Relaxed structures: Pt4B

In Pt4B, every Pt atom was replaced by Pd, Ir or Au. Each began in the structure of Pt4B, and the atoms and the lattice relaxed within its symmetry.

Pt4B (R-3m), relaxed in r2SCAN (VASP):
{"group": "R-3m", "cell": {"a": 5.561, "c": 15.868}, "sites": [["B", "6c", 0, 0, 0.3344], ["Pt", "6c", 0, 0, 0.0869], ["Pt", "18h", 0.0006, 0.5003, 0.9092]]}

Pt4B (R-3m), relaxed in PBEsol (GPAW):
{"group": "R-3m", "cell": {"a": 5.528, "c": 15.757}, "sites": [["B", "6c", 0, 0, 0.3343], ["Pt", "6c", 0, 0, 0.0864], ["Pt", "18h", 0.0007, 0.5003, 0.9086]]}

Pd4B (R-3m), relaxed in r2SCAN (VASP):
{"group": "R-3m", "cell": {"a": 5.582, "c": 15.386}, "sites": [["B", "6c", 0, 0, 0.3343], ["Pd", "6c", 0, 0, 0.0884], ["Pd", "18h", 0.0006, 0.5003, 0.9094]]}

Pd4B (R-3m), relaxed in PBEsol (GPAW):
{"group": "R-3m", "cell": {"a": 5.532, "c": 15.279}, "sites": [["B", "6c", 0, 0, 0.3341], ["Pd", "6c", 0, 0, 0.0877], ["Pd", "18h", 0.0007, 0.5004, 0.9088]]}

Ir4B (R-3m), relaxed in PBEsol (GPAW):
{"group": "R-3m", "cell": {"a": 5.452, "c": 15.191}, "sites": [["B", "6c", 0, 0, 0.3319], ["Ir", "6c", 0, 0, 0.0806], ["Ir", "18h", 0.003, 0.5015, 0.0942]]}

Au4B (R-3m), relaxed in PBEsol (GPAW):
{"group": "R-3m", "cell": {"a": 5.984, "c": 15.488}, "sites": [["Au", "6c", 0, 0, 0.0931], ["Au", "18h", 0.0018, 0.5009, 0.9098], ["B", "6c", 0, 0, 0.3349]]}

Ir4B (R-3m), held on the lattice of Pt4B, relaxed in r2SCAN (VASP):
{"group": "R-3m", "cell": {"a": 5.561, "c": 15.868}, "sites": [["B", "6c", 0, 0, 0.3319], ["Ir", "6c", 0, 0, 0.0782], ["Ir", "18h", 0.0048, 0.5024, 0.0933]]}

Ir4B (R-3m), held on the lattice of Pt4B, relaxed in PBEsol (GPAW):
{"group": "R-3m", "cell": {"a": 5.528, "c": 15.757}, "sites": [["B", "6c", 0, 0, 0.332], ["Ir", "6c", 0, 0, 0.0785], ["Ir", "18h", 0.0043, 0.5022, 0.094]]}
